Relaxed surfaces of Mg5Ag4Pd6Si16 (F-43m)

Miller indices refer to the conventional cell with roughly a = 12.8 Å. A slab's termination, or an adsorbate's site, needn't be the most stable one. Unless it was free, the lattice is the bulk crystal's, which may come from another functional.

A (111) slab (8 Ag, 10 Mg, 12 Pd and 32 Si atoms), relaxed in r2SCAN with the first 24 atoms held:
62
Lattice="8.9769 0 0 -4.4885 7.7742 0 0 0 28.1172" pbc="T T F"
Si 4.488 1.102 11.305
Si 3.199 3.336 11.305
Si 5.778 3.336 11.305
Si 0 3.775 12.424
Si -1.219 5.887 12.424
Si 1.219 5.887 12.424
Mg 1.853 1.07 12.907
Mg 7.124 1.07 12.907
Mg 4.488 5.635 12.907
Si 4.488 2.591 13.411
Pd 4.488 0.108 13.588
Pd 2.338 3.833 13.588
Pd 6.639 3.833 13.588
Ag 0 2.449 14.53
Ag -2.367 6.55 14.53
Ag 2.367 6.55 14.53
Mg 0 5.183 15.496
Mg 0 0 15.933
Si 3.269 0.54 15.857
Si 5.708 0.54 15.857
Si 2.102 2.561 15.857
Si 6.875 2.561 15.857
Si 3.321 4.673 15.857
Si 5.656 4.673 15.857
Ag 2.385 1.377 7.32
Ag 6.592 1.377 7.32
Ag 4.488 5.021 7.32
Mg 0 0 8.145
Si -1.17 3.169 8.417
Si 1.17 3.169 8.417
Si -2.329 5.177 8.417
Si 2.329 5.177 8.417
Si -1.159 7.203 8.417
Si 1.159 7.203 8.417
Mg 4.488 2.591 8.697
Pd 2.339 1.351 10.206
Pd 6.637 1.351 10.206
Pd 4.488 5.073 10.206
Si 0 2.445 10.472
Si -2.371 6.552 10.472
Si 2.371 6.552 10.472
Ag 0 0 11.043
Pd 0 2.551 17.3
Pd -2.279 6.499 17.3
Pd 2.279 6.499 17.3
Si -2.12 3.959 17.929
Si 2.12 3.959 17.929
Si 0 7.631 17.929
Si 1.223 0.706 18.504
Si 7.754 0.706 18.504
Ag 0 5.183 18.547
Si 4.488 6.362 18.504
Si 4.488 1.13 19.968
Si 3.222 3.322 19.968
Si 5.754 3.322 19.968
Mg 0 2.978 20.245
Mg -1.909 6.285 20.245
Mg 1.909 6.285 20.245
Pd 2.128 1.229 20.562
Pd 6.849 1.229 20.562
Pd 4.488 5.317 20.562
Si 0 0 20.813

A (111) slab (8 Ag, 10 Mg, 12 Pd and 32 Si atoms), relaxed in r2SCAN with the first 21 atoms held:
62
Lattice="8.9769 0 0 -4.4885 7.7742 0 0 0 27.5871" pbc="T T F"
Ag 0 2.449 11.655
Ag -2.367 6.55 11.655
Ag 2.367 6.55 11.655
Mg 0 5.183 12.621
Si 3.269 0.54 12.981
Si 5.708 0.54 12.981
Si 2.102 2.561 12.981
Si 6.875 2.561 12.981
Si 3.321 4.673 12.981
Si 5.656 4.673 12.981
Mg 0 0 13.058
Pd 0 2.484 14.53
Pd -2.338 6.532 14.53
Pd 2.338 6.532 14.53
Si -2.102 3.969 14.972
Si 2.102 3.969 14.972
Si 0 7.61 14.972
Ag 0 5.183 15.521
Si 1.29 0.745 15.759
Si 7.687 0.745 15.759
Si 4.488 6.285 15.759
Pd 2.276 1.314 7.484
Pd 6.701 1.314 7.484
Pd 4.488 5.146 7.484
Si 0 2.38 7.647
Si -2.428 6.584 7.647
Si 2.428 6.584 7.647
Ag 0 0 8.112
Si 4.488 1.078 8.344
Si 3.178 3.348 8.344
Si 5.799 3.348 8.344
Si 0 3.758 9.538
Si -1.234 5.895 9.538
Si 1.234 5.895 9.538
Mg 1.86 1.074 10.043
Mg 7.117 1.074 10.043
Mg 4.488 5.626 10.043
Si 4.488 2.591 10.397
Pd 4.488 0.123 10.722
Pd 2.351 3.826 10.722
Pd 6.626 3.826 10.722
Si 4.488 1.171 16.915
Si 3.259 3.301 16.915
Si 5.718 3.301 16.915
Mg 0 3.088 17.488
Mg -1.814 6.23 17.488
Mg 1.814 6.23 17.488
Si 0 0 17.905
Pd 2.146 1.239 17.935
Pd 6.831 1.239 17.935
Pd 4.488 5.297 17.935
Ag 4.488 0.026 19.204
Ag 2.267 3.874 19.204
Ag 6.71 3.874 19.204
Mg 0 5.183 19.996
Si 2.311 0.015 20.331
Si 6.666 0.015 20.331
Si 1.168 1.994 20.331
Si 7.809 1.994 20.331
Mg 4.488 2.591 20.33
Si 3.346 5.766 20.331
Si 5.631 5.766 20.331

A (110) slab (12 Ag, 15 Mg, 18 Pd and 48 Si atoms), relaxed in r2SCAN with the first 35 atoms held:
93
Lattice="8.9769 0 0 0 12.6953 0 0 0 27.9878" pbc="T T F"
Si 4.488 11.783 11.688
Si 0 0.624 11.811
Si 2.386 3.999 11.759
Si 6.59 3.999 11.759
Si 3.199 0.912 12.978
Si 5.778 0.912 12.978
Pd 4.488 3.042 12.978
Si 1.167 5.723 12.978
Si 7.81 5.723 12.978
Mg 4.488 6.348 12.978
Ag 2.121 8.022 12.978
Ag 6.856 8.022 12.978
Pd 4.488 9.653 12.978
Mg 1.853 10.831 12.978
Mg 7.124 10.831 12.978
Si 0 0.624 14.145
Si 2.386 3.999 14.197
Si 6.59 3.999 14.197
Si 4.488 11.783 14.268
Mg 0 8.212 14.831
Pd 2.338 0 15.129
Pd 6.639 0 15.129
Si 3.269 8.696 15.08
Si 5.708 8.696 15.08
Ag 0 11.021 15.099
Ag 4.488 4.674 15.346
Pd 2.151 6.348 15.316
Pd 6.826 6.348 15.316
Si 1.219 2.348 15.365
Si 7.758 2.348 15.365
Mg 4.488 1.864 15.614
Si 0 5.436 16.177
Si 2.102 10.347 16.247
Si 6.875 10.347 16.247
Si 4.488 6.972 16.299
Si 0 5.399 7.275
Mg 0 12.05 8.017
Ag 1.959 1.392 8.343
Ag 7.018 1.392 8.343
Si 1.275 7.146 8.468
Si 7.702 7.146 8.468
Mg 2.463 4.518 8.574
Mg 6.514 4.518 8.574
Si 3.273 12.019 8.563
Si 5.704 12.019 8.563
Pd 0 9.233 8.693
Pd 0 3.398 8.769
Si 4.488 6.945 9.368
Si 2.083 10.258 9.511
Si 6.894 10.258 9.511
Si 0 5.516 9.875
Mg 4.488 1.721 10.047
Ag 4.488 4.569 10.463
Si 1.245 2.319 10.559
Si 7.732 2.319 10.559
Pd 2.218 6.315 10.792
Pd 6.759 6.315 10.792
Si 3.275 8.622 10.795
Si 5.702 8.622 10.795
Ag 0 11.053 10.787
Pd 2.349 0.016 10.967
Pd 6.628 0.016 10.967
Mg 0 8.131 11.095
Ag 2.444 1.762 17.403
Ag 6.533 1.762 17.403
Pd 0 3.337 17.377
Si 1.209 7.212 17.411
Si 7.768 7.212 17.411
Pd 0 9.378 17.368
Si 3.324 12.052 17.505
Si 5.653 12.052 17.505
Mg 0 0.106 17.584
Mg 2.609 4.513 17.572
Mg 6.368 4.513 17.572
Si 4.488 6.913 18.622
Si 2.178 10.294 18.763
Si 6.799 10.294 18.763
Si 0 5.088 19.293
Pd 2.05 0.035 19.449
Pd 6.927 0.035 19.449
Mg 4.488 1.833 19.424
Pd 2.159 6.404 19.438
Pd 6.818 6.404 19.438
Si 1.219 2.39 19.567
Si 7.757 2.39 19.567
Ag 0 10.888 19.802
Ag 4.488 4.656 19.863
Mg 0 8.05 19.938
Si 3.285 8.557 19.932
Si 5.692 8.557 19.932
Si 0 0.596 20.685
Si 2.092 4.256 20.684
Si 6.885 4.256 20.684

A (311) slab (12 Ag, 15 Mg, 18 Pd and 48 Si atoms), relaxed in r2SCAN with the first 34 atoms held:
93
Lattice="8.9769 0 0 -4.4885 14.8866 0 0 0 25.6554" pbc="T T F"
Mg 1.853 3.265 10.8
Mg 7.124 3.265 10.8
Mg 0 8.12 11.028
Ag 0 5.265 11.533
Si 3.321 7.854 11.592
Si 5.656 7.854 11.592
Si 3.269 0.453 11.835
Si 5.708 0.453 11.835
Pd 4.488 2.763 11.865
Si 0 11.39 11.879
Pd -2.338 10.234 12.024
Pd 2.338 10.234 12.024
Si -3.199 12.569 12.117
Si 3.199 12.569 12.117
Mg 0 0.472 12.38
Si 2.102 6.016 12.632
Si 6.875 6.016 12.632
Si 0 13.502 12.875
Si 4.488 10.624 13.217
Ag 2.121 2.067 13.341
Ag 6.856 2.067 13.341
Si 3.269 4.256 13.628
Si 5.708 4.256 13.628
Ag 0 9.548 13.551
Si -2.102 8.221 13.672
Si 2.102 8.221 13.672
Pd -2.338 14.126 13.859
Pd 2.338 14.126 13.859
Mg 0 3.824 13.96
Pd 0 6.71 14.018
Si 4.488 12.958 14.316
Mg -1.853 11.385 14.628
Mg 1.853 11.385 14.628
Mg 4.488 1.353 14.856
Mg 0 0.392 7.471
Si -1.203 14.807 7.644
Si 1.203 14.807 7.644
Ag 4.488 12.347 7.832
Si -1.256 7.184 7.939
Si 1.256 7.184 7.939
Si 0 3.194 8.16
Si 3.189 4.376 8.243
Si 5.787 4.376 8.243
Pd 2.275 2.06 8.386
Pd 6.702 2.06 8.386
Mg 4.488 6.902 8.43
Si -2.184 12.833 8.516
Si 2.184 12.833 8.516
Pd 0 9.232 8.638
Si 0 5.415 9.018
Si 4.488 2.481 9.358
Ag -2.647 8.839 9.382
Ag 2.647 8.839 9.382
Si -1.236 11.019 9.736
Si 1.236 11.019 9.736
Si -2.386 14.883 9.845
Si 2.386 14.883 9.845
Ag 0 1.461 9.961
Pd 2.39 5.972 10.132
Pd 6.587 5.972 10.132
Mg 4.488 10.75 10.155
Pd 4.488 13.578 10.341
Si 4.488 4.741 10.416
Ag 0 13.287 15.297
Si 1.196 1.106 15.539
Si 7.781 1.106 15.539
Pd 4.488 10.869 15.578
Si 3.279 8.553 15.728
Si 5.698 8.553 15.728
Pd 2.174 3.448 15.757
Pd 6.803 3.448 15.757
Si 4.488 4.62 15.779
Si -1.224 5.72 15.874
Si 1.224 5.72 15.874
Mg 0 8.592 16.392
Si -2.125 14.139 16.528
Si 2.125 14.139 16.528
Si 0 3.882 17.046
Si 4.488 6.705 16.991
Ag -2.185 10.161 17.307
Ag 2.185 10.161 17.307
Pd 4.488 0.086 17.379
Pd -2.151 7.228 17.406
Pd 2.151 7.228 17.406
Si -3.317 12.321 17.435
Si 3.317 12.321 17.435
Ag 4.488 2.811 17.472
Si 2.337 1.443 17.729
Si 6.64 1.443 17.729
Mg 0 11.872 17.665
Mg 2.585 4.688 18.223
Mg 6.392 4.688 18.223
Si 0 6.191 18.154

A (100) slab (8 Ag, 10 Mg, 12 Pd and 32 Si atoms), relaxed in r2SCAN with the first 23 atoms held:
62
Lattice="8.9769 0 0 0 8.9769 0 0 0 26.3333" pbc="T T F"
Si 1.29 0 10.962
Si 7.687 0 10.962
Si 4.488 1.167 11.249
Si 4.488 7.81 11.249
Pd 2.151 2.151 11.874
Pd 6.826 2.151 11.874
Mg 4.488 4.488 11.874
Pd 2.151 6.826 11.874
Pd 6.826 6.826 11.874
Si 1.167 4.488 12.498
Si 7.81 4.488 12.498
Si 0 1.29 12.786
Si 0 7.687 12.786
Ag 4.488 2.121 13.548
Ag 4.488 6.856 13.548
Mg 2.636 0 13.738
Mg 6.341 0 13.738
Si 2.386 3.269 14.222
Si 6.59 3.269 14.222
Si 2.386 5.708 14.222
Si 6.59 5.708 14.222
Pd 0 0 14.916
Pd 4.488 4.488 15.179
Ag 0 2.847 7.244
Ag 0 6.13 7.244
Mg 2.304 4.488 7.295
Mg 6.673 4.488 7.295
Si 1.937 1.211 7.77
Si 7.04 1.211 7.77
Si 1.937 7.766 7.77
Si 7.04 7.766 7.77
Pd 4.488 4.488 8.917
Pd 0 0 8.966
Si 3.258 2.347 9.416
Si 5.719 2.347 9.416
Si 3.258 6.63 9.416
Si 5.719 6.63 9.416
Mg 0 2.537 9.994
Mg 0 6.44 9.994
Ag 2.06 4.488 10.217
Ag 6.917 4.488 10.217
Si 1.189 2.175 15.934
Si 7.788 2.175 15.934
Si 1.189 6.802 15.934
Si 7.788 6.802 15.934
Ag 2.294 0 16.455
Ag 6.683 0 16.455
Mg 4.488 1.871 16.451
Mg 4.488 7.106 16.451
Si 3.24 4.488 17.39
Si 5.737 4.488 17.39
Si 0 3.255 17.892
Si 0 5.722 17.892
Pd 2.353 2.311 18.076
Pd 6.624 2.311 18.076
Pd 2.353 6.666 18.076
Pd 6.624 6.666 18.076
Mg 0 0 18.24
Si 3.301 0 18.704
Si 5.676 0 18.704
Si 4.488 3.21 19.199
Si 4.488 5.766 19.199

A (210) slab (16 Ag, 20 Mg, 24 Pd and 64 Si atoms), relaxed in r2SCAN:
124
Lattice="12.6953 0 0 -6.3476 14.1938 0 0 0 25.637" pbc="T T F"
Si 10.451 1.745 7.266
Si 0.992 5.165 7.378
Pd -0.109 2.94 7.505
Ag 1.711 0.405 7.836
Ag 5.108 7.789 7.791
Mg 1.909 7.976 7.815
Si 7.239 9.288 7.809
Si -4.644 11.651 7.75
Mg 6.935 5.546 7.896
Si 8.769 3.343 7.991
Si -0.675 10.202 8.048
Si 4.053 13.721 8.039
Si -0.831 6.804 8.099
Mg 4.374 0.976 8.316
Pd 9.719 5.609 8.689
Mg 4.543 10.557 8.711
Pd 3.001 5.734 8.77
Si 8.819 7.908 8.825
Pd -0.135 12.546 8.828
Si 12.125 1.057 8.912
Ag 1.755 10.509 8.905
Pd 6.153 12.801 8.904
Ag 4.827 3.639 8.985
Si -0.847 4.488 9.047
Si -2.521 11.652 8.965
Mg 2.033 3.047 9.166
Si 6.981 2.551 9.368
Si 2.262 12.943 9.39
Si -2.262 9.382 9.733
Si 0.885 6.038 9.817
Si 4.051 7.527 10.048
Pd 0.052 8.364 9.993
Si 7.34 10.906 9.988
Si 6.858 0.322 10.165
Pd 6.313 8.717 10.238
Si 8.708 4.034 10.36
Ag -1.872 13.606 10.621
Mg -4.625 13.845 10.576
Ag 7.965 6.436 10.717
Si 2.389 9.021 10.823
Si 4.05 5.145 10.889
Mg -1.814 6.482 10.975
Si -0.581 1.793 11.133
Si 5.376 12.553 11.112
Mg 0.046 11.169 11.164
Pd 0.011 4.279 11.389
Pd -3.373 11.338 11.434
Pd 3.245 11.355 11.384
Mg 4.495 2.098 11.544
Pd 6.382 4.168 11.46
Si 5.695 6.753 11.67
Si 2.287 13.742 11.703
Si 5.425 10.215 11.844
Si 10.359 3.344 11.875
Ag 1.705 2.05 12.006
Ag -1.702 9.046 12.133
Mg 8.182 8.895 12.214
Si 2.388 4.429 12.399
Si 0.685 8.211 12.413
Si 10.315 1.01 12.578
Si 7.21 11.772 12.613
Pd 6.305 0.134 12.73
Pd 6.305 14.064 12.857
Si 7.21 2.426 12.974
Si -2.38 13.187 13.009
Si 0.685 5.986 13.174
Si 2.388 9.769 13.188
Mg 8.182 5.303 13.373
Ag -1.702 5.152 13.454
Ag 1.705 12.147 13.581
Si 5.425 3.982 13.743
Si -2.336 10.853 13.713
Si 2.287 0.455 13.884
Si 5.695 7.444 13.917
Mg 4.495 12.099 14.043
Pd 6.382 10.03 14.127
Pd 3.245 2.843 14.203
Pd 9.322 2.86 14.153
Pd 0.011 9.918 14.198
Mg 0.046 3.028 14.423
Si 5.376 1.644 14.475
Si -0.581 12.405 14.454
Mg -1.814 7.716 14.612
Si 4.05 9.053 14.698
Si 2.389 5.177 14.764
Ag 7.965 7.762 14.87
Mg 8.07 0.352 15.011
Ag 10.824 0.591 14.966
Si -3.987 10.163 15.227
Pd 6.313 5.48 15.349
Si -5.838 13.876 15.422
Si 4.051 6.671 15.539
Si 7.34 3.292 15.599
Pd 0.052 5.834 15.595
Si 0.885 8.16 15.77
Si 10.433 4.816 15.854
Si 2.262 1.254 16.197
Si 6.981 11.646 16.219
Mg 2.033 11.15 16.421
Si -0.847 9.71 16.54
Si 10.174 2.545 16.622
Ag 4.827 10.559 16.602
Pd 6.153 1.396 16.683
Ag 1.755 3.688 16.682
Si -0.57 13.141 16.675
Pd -0.135 1.651 16.759
Si 8.819 6.289 16.762
Pd 3.001 8.463 16.817
Mg 4.543 3.64 16.876
Pd -2.976 8.588 16.898
Mg 4.374 13.221 17.271
Si 4.053 0.476 17.548
Si -0.675 3.996 17.539
Si -0.831 7.393 17.488
Si -3.927 10.854 17.596
Mg 6.935 8.651 17.692
Si 8.051 2.547 17.837
Si 7.239 4.909 17.778
Mg 1.909 6.221 17.772
Ag 5.108 6.409 17.796
Ag 1.711 13.793 17.751
Pd -0.109 11.257 18.082
Si 0.992 9.032 18.209
Si -2.244 12.453 18.321

A (331) slab (16 Ag, 20 Mg, 24 Pd and 64 Si atoms), relaxed in r2SCAN with the first 49 atoms held:
124
Lattice="8.9769 0 0 4.4885 19.5648 0 0 0 25.9215" pbc="T T F"
Pd 8.977 3.218 10.891
Pd 6.639 12.893 11.012
Pd 11.314 12.893 11.012
Si 6.59 16.999 11.002
Si 11.363 16.999 11.002
Si 4.488 7.054 11.186
Ag 2.367 1.629 11.265
Ag 6.61 1.629 11.265
Ag 8.977 11.27 11.425
Mg 0 0 11.649
Si 8.977 5.587 11.658
Si 8.977 13.726 11.826
Si 7.81 18.957 11.793
Si 10.144 18.957 11.793
Si 3.269 9.012 11.977
Si 5.708 9.012 11.977
Si 4.488 12.203 12.06
Pd 2.151 6.672 12.287
Pd 6.826 6.672 12.287
Mg 8.977 8.597 12.331
Pd 4.488 16.347 12.408
Ag 4.488 5.036 12.642
Si 5.778 14.274 12.897
Si 12.176 14.274 12.897
Mg 4.488 2.239 13.025
Si 1.219 2.768 13.157
Si 7.758 2.768 13.157
Si 6.59 17.559 13.375
Si 11.363 17.559 13.375
Mg 7.124 11.572 13.533
Mg 10.829 11.572 13.533
Pd 4.488 10.426 13.804
Pd 2.338 0.536 13.925
Pd 6.639 0.536 13.925
Si 2.386 4.643 13.914
Si 6.59 4.643 13.914
Si 8.977 14.262 14.099
Ag 2.121 8.837 14.178
Ag 6.856 8.837 14.178
Ag 4.488 18.479 14.338
Mg 4.488 7.208 14.562
Si 4.488 12.795 14.57
Si 8.977 1.369 14.739
Si 7.81 6.601 14.705
Si 10.144 6.601 14.705
Si 7.758 16.22 14.89
Si 10.196 16.22 14.89
Si 8.977 19.411 14.972
Mg 4.488 15.805 15.244
Si 3.277 7.835 7.349
Si 5.701 7.835 7.35
Mg 8.978 7.336 7.459
Si 2.071 3.387 7.693
Si 6.906 3.386 7.694
Mg 8.978 11.645 7.887
Mg 6.569 16.78 7.938
Mg 11.386 16.779 7.938
Si 4.489 19.258 7.985
Si 6.859 9.773 8.084
Si 11.096 9.772 8.084
Ag 4.489 3.978 8.241
Ag 7.022 13.776 8.206
Ag 10.933 13.776 8.207
Pd 2.16 5.795 8.265
Pd 6.818 5.794 8.265
Pd 8.977 15.746 8.301
Si 8.978 18.092 8.609
Si 8.977 4.575 8.716
Si 3.291 11.774 8.731
Si 5.686 11.774 8.73
Si 4.489 6.474 8.94
Si 1.218 1.635 9.022
Si 7.759 1.634 9.023
Mg 4.489 1.268 9.103
Pd 8.977 9.167 9.546
Pd 6.798 19.024 9.539
Pd 11.156 19.023 9.539
Mg 4.488 14.438 9.743
Ag 4.489 17.305 9.67
Si 7.76 7.053 10.055
Si 10.195 7.053 10.055
Si 7.731 15.099 10.247
Si 10.223 15.099 10.247
Si 6.835 10.378 10.43
Si 11.118 10.377 10.43
Mg 2.615 4.341 10.557
Mg 6.362 4.341 10.557
Pd 6.626 13.887 15.069
Pd 11.328 13.887 15.069
Pd 4.489 3.999 15.27
Ag 8.978 12.29 15.551
Si 3.259 1.881 15.714
Si 5.718 1.881 15.714
Mg 8.977 9.379 15.902
Si 3.268 9.919 16.176
Si 5.707 9.92 16.177
Si 2.325 5.189 16.382
Si 6.653 5.189 16.383
Pd 8.977 17.667 16.494
Mg 6.423 18.758 16.63
Mg 11.529 18.757 16.629
Pd 2.186 7.69 16.679
Pd 6.791 7.69 16.679
Si 6.861 11.845 17.024
Si 11.091 11.842 17.027
Si 8.976 1.625 17.083
Ag 4.489 6.172 17.176
Ag 6.951 15.863 17.252
Ag 11 15.861 17.253
Si 3.289 13.778 17.523
Si 5.686 13.78 17.523
Si 4.487 0.379 17.58
Ag 4.487 17.021 17.72
Pd 2.34 1.623 17.813
Pd 6.636 1.622 17.813
Si 1.17 3.727 17.863
Si 7.806 3.727 17.864
Mg 8.974 13.996 17.908
Mg 4.488 3.302 18.025
Si 8.978 7.126 17.966
Si 4.489 8.621 17.962
Pd 8.975 11.141 17.995
Si 7.736 9.126 18.499
Si 10.22 9.128 18.5

A (211) slab (16 Ag, 20 Mg, 24 Pd and 64 Si atoms), relaxed in r2SCAN with the first 60 atoms held:
124
Lattice="8.9769 0 0 0 21.9889 0 0 0 26.2875" pbc="T T F"
Ag 2.367 0.966 11.016
Ag 6.61 0.966 11.016
Si 2.386 4.978 11.005
Si 6.59 4.978 11.005
Pd 2.338 20.08 11.033
Pd 6.639 20.08 11.033
Pd 2.151 9.238 11.141
Pd 6.826 9.238 11.141
Si 4.488 10.402 11.199
Mg 1.853 17.248 11.313
Mg 7.124 17.248 11.313
Si 4.488 18.851 11.281
Si 1.29 11.521 11.638
Si 7.687 11.521 11.638
Si 1.219 3.072 11.679
Si 7.758 3.072 11.679
Si 3.269 14.299 11.843
Si 5.708 14.299 11.843
Mg 4.488 2.589 11.931
Pd 4.488 16.568 12.275
Mg 0 0 12.383
Si 2.386 6.969 12.413
Si 6.59 6.969 12.413
Si 0 9.415 12.383
Mg 0 14.223 12.383
Ag 0 19.089 12.383
Pd 4.488 5.421 12.491
Ag 4.488 8.296 12.525
Si 4.488 12.308 12.547
Si 3.321 21.629 12.893
Si 5.656 21.629 12.893
Pd 2.151 12.751 13.625
Pd 6.826 12.751 13.625
Ag 2.121 15.626 13.607
Ag 6.856 15.626 13.607
Si 2.102 19.638 13.596
Si 6.875 19.638 13.596
Pd 2.338 1.909 13.732
Pd 6.639 1.909 13.732
Si 0 3.072 13.791
Mg 2.636 9.918 13.905
Mg 6.341 9.918 13.905
Si 0 11.521 13.872
Si 3.199 4.191 14.23
Si 5.778 4.191 14.23
Si 3.269 17.731 14.27
Si 5.708 17.731 14.27
Si 1.219 6.969 14.435
Si 7.758 6.969 14.435
Mg 0 17.248 14.522
Pd 0 9.238 14.867
Si 4.488 2.085 14.974
Mg 4.488 6.893 14.974
Ag 4.488 11.76 14.974
Mg 4.488 14.659 14.974
Si 2.102 21.629 15.004
Si 6.875 21.629 15.004
Ag 0 0.966 15.116
Si 0 4.978 15.139
Pd 0 20.08 15.082
Ag 0 12.128 7.373
Mg 0 15.059 7.516
Si 3.281 14.601 7.622
Si 5.696 14.601 7.622
Si 2.302 12.508 8.126
Si 6.675 12.508 8.126
Ag 2.126 8.399 8.507
Ag 6.851 8.399 8.507
Pd 2.276 16.558 8.731
Pd 6.701 16.558 8.731
Si 0 17.695 8.723
Si 3.315 10.523 8.916
Si 5.662 10.523 8.916
Si 3.226 18.837 9.023
Si 5.751 18.837 9.023
Si 1.254 21.669 9.067
Si 7.723 21.669 9.067
Mg 0 10.066 9.353
Ag 4.488 4.463 9.83
Mg 4.488 7.401 9.828
Si 2.097 14.25 9.805
Si 6.88 14.25 9.805
Si 4.488 16.769 9.784
Mg 4.488 21.409 9.805
Si 0 19.753 9.921
Pd 0 1.625 10.114
Pd 0 12.845 10.066
Si 1.176 6.882 10.21
Si 7.8 6.882 10.21
Ag 0 15.648 10.168
Si 1.194 14.297 15.605
Si 7.783 14.297 15.605
Pd 2.299 5.385 15.95
Pd 6.677 5.385 15.95
Pd 2.174 16.573 16.227
Pd 6.803 16.573 16.227
Ag 2.35 8.272 16.3
Ag 6.627 8.272 16.3
Si 2.355 12.303 16.303
Si 6.622 12.303 16.303
Mg 1.879 2.624 16.49
Mg 7.098 2.624 16.49
Si 4.488 17.758 16.456
Si 4.488 4.231 16.553
Si 1.22 18.786 16.726
Si 7.757 18.786 16.726
Si 1.176 10.348 16.897
Si 7.801 10.348 16.897
Mg 4.488 9.918 17.018
Pd 4.488 1.805 17.227
Si 3.221 21.712 17.155
Si 5.756 21.712 17.155
Pd 4.488 13.009 17.306
Mg 0 21.527 17.548
Si 0 16.802 17.581
Si 2.343 14.277 17.822
Si 6.634 14.277 17.822
Ag 4.488 15.678 17.809
Si 4.488 19.692 17.918
Pd 2.136 19.998 18.484
Pd 6.841 19.998 18.484
Mg 2.626 17.4 18.877
Mg 6.351 17.4 18.877
Si 0 18.928 19.075

A (511) slab (20 Ag, 25 Mg, 30 Pd and 80 Si atoms), relaxed in r2SCAN with the first 54 atoms held:
155
Lattice="8.9769 0 0 -4.4885 23.3227 0 0 0 26.0645" pbc="T T F"
Si -1.167 14.515 10.982
Si 1.167 14.515 10.982
Pd -2.151 16.934 11.017
Pd 2.151 16.934 11.017
Si 1.219 2.662 11.137
Si 7.758 2.662 11.137
Pd 4.488 5.147 11.119
Ag 2.367 0.456 11.213
Ag 6.61 0.456 11.213
Ag 4.488 11.951 11.347
Si 4.488 20.297 11.32
Mg 4.488 2.29 11.535
Pd 0 9.538 12.086
Si 0 17.514 12.129
Pd -2.151 21.073 12.188
Pd 2.151 21.073 12.188
Si -2.386 12.872 12.309
Si 2.386 12.872 12.309
Si -1.219 7.255 12.436
Si 1.219 7.255 12.436
Ag 4.488 16.507 12.636
Mg 0 0 12.824
Si 0 19.997 12.831
Mg 4.488 7.363 12.97
Si -2.386 15.219 12.973
Si 2.386 15.219 12.973
Si 0 3.366 13.127
Si 3.199 4.567 13.168
Si 5.778 4.567 13.168
Mg -2.636 18.496 13.396
Mg 2.636 18.496 13.396
Si -1.167 23.153 13.425
Si 1.167 23.153 13.425
Pd 2.338 2.249 13.46
Pd 6.639 2.249 13.46
Si -1.219 11.3 13.58
Si 1.219 11.3 13.58
Pd 4.488 13.785 13.562
Ag 2.367 9.094 13.657
Ag 6.61 9.094 13.657
Si 0 5.612 13.763
Ag 4.488 20.589 13.791
Mg 4.488 10.928 13.978
Pd 0 18.176 14.53
Si 4.488 2.83 14.572
Pd 2.338 6.389 14.631
Pd 6.639 6.389 14.631
Si -2.386 21.51 14.752
Si 2.386 21.51 14.752
Si -1.219 15.893 14.879
Si 1.219 15.893 14.879
Ag 0 1.822 15.079
Si 4.488 5.312 15.274
Mg 0 8.638 15.267
Si 0 1.918 7.436
Si 3.199 13.251 7.401
Si 5.778 13.251 7.401
Si 4.488 22.945 7.489
Pd 1.491 3.775 7.685
Pd 7.485 3.775 7.685
Pd 4.488 15.459 7.677
Si -2.424 21.659 7.839
Si 2.424 21.659 7.839
Ag 0 22.469 7.826
Mg 0 13.117 7.945
Mg 4.488 6.512 8.121
Si -1.315 10.594 8.192
Si 1.315 10.594 8.192
Si -2.227 19.364 8.264
Si 2.227 19.364 8.264
Mg 2.592 1.319 8.368
Mg 6.385 1.319 8.368
Si 1.2 6.064 8.355
Si 7.777 6.064 8.355
Si 4.488 9.38 8.352
Ag -1.863 15.114 8.638
Ag 1.863 15.114 8.638
Ag 4.488 3.437 8.716
Pd 2.227 8.313 8.739
Pd 6.75 8.313 8.739
Si -3.235 17.284 8.652
Si 3.235 17.284 8.652
Si 4.488 11.721 8.794
Mg 0 17.132 8.835
Pd 0 19.776 8.865
Si 0 8.925 9.617
Pd 0 0.846 9.85
Si 2.349 4.24 9.796
Si 6.628 4.24 9.796
Pd -2.119 12.463 9.83
Pd 2.119 12.463 9.83
Mg 4.488 14.423 10.035
Si -3.252 21.96 10.003
Si 3.252 21.96 10.003
Si 0 11.296 10.293
Si 2.357 6.548 10.497
Si 6.619 6.548 10.497
Ag 4.488 7.983 10.453
Si 4.488 18.021 10.618
Mg 0 21.998 10.557
Si -1.43 19.253 10.725
Si 1.43 19.253 10.725
Mg 2.524 9.947 10.894
Mg 6.453 9.947 10.894
Si 2.086 0.511 15.484
Si 6.891 0.511 15.484
Si 0 12.042 15.617
Si 3.248 13.221 15.641
Si 5.729 13.221 15.641
Mg 4.488 15.982 15.552
Pd 2.293 10.921 15.797
Pd 6.684 10.921 15.797
Pd 4.488 22.438 15.83
Mg 1.939 3.773 15.884
Mg 7.038 3.773 15.884
Si 3.287 8.545 15.988
Si 5.69 8.545 15.988
Ag -2.329 17.731 16.008
Ag 2.329 17.731 16.008
Si -1.186 19.991 16.019
Si 1.186 19.991 16.019
Ag 0 5.725 16.196
Si 0 14.351 16.361
Mg 4.488 19.541 16.685
Pd 4.488 3.397 16.886
Si 4.488 11.438 16.889
Pd -2.337 15.036 16.987
Pd 2.337 15.036 16.987
Si 2.121 6.834 17.247
Si 6.855 6.834 17.247
Si 3.171 1.081 17.479
Si 5.806 1.081 17.479
Ag 0 10.66 17.714
Si 4.488 14.046 17.824
Pd 0 7.86 17.91
Mg 0 17.609 17.922
Mg 0 1.025 18.057
Si 2.129 9.208 18.062
Si 6.848 9.208 18.062
Pd -2.124 19.464 18.136
Pd 2.124 19.464 18.136
Si 0 20.704 18.107
Si -3.302 17.238 18.247
Si 3.302 17.238 18.247
Si -3.357 21.626 18.179
Si 3.357 21.626 18.179
Mg 2.374 12.104 18.408
Mg 6.602 12.104 18.408
Si 3.311 5.166 18.464
Si 5.666 5.166 18.464
Ag 2.096 3.01 18.586
Ag 6.881 3.01 18.586
Ag 0 13.429 18.649
Mg 0 4.767 18.74
Si 0 22.984 18.807
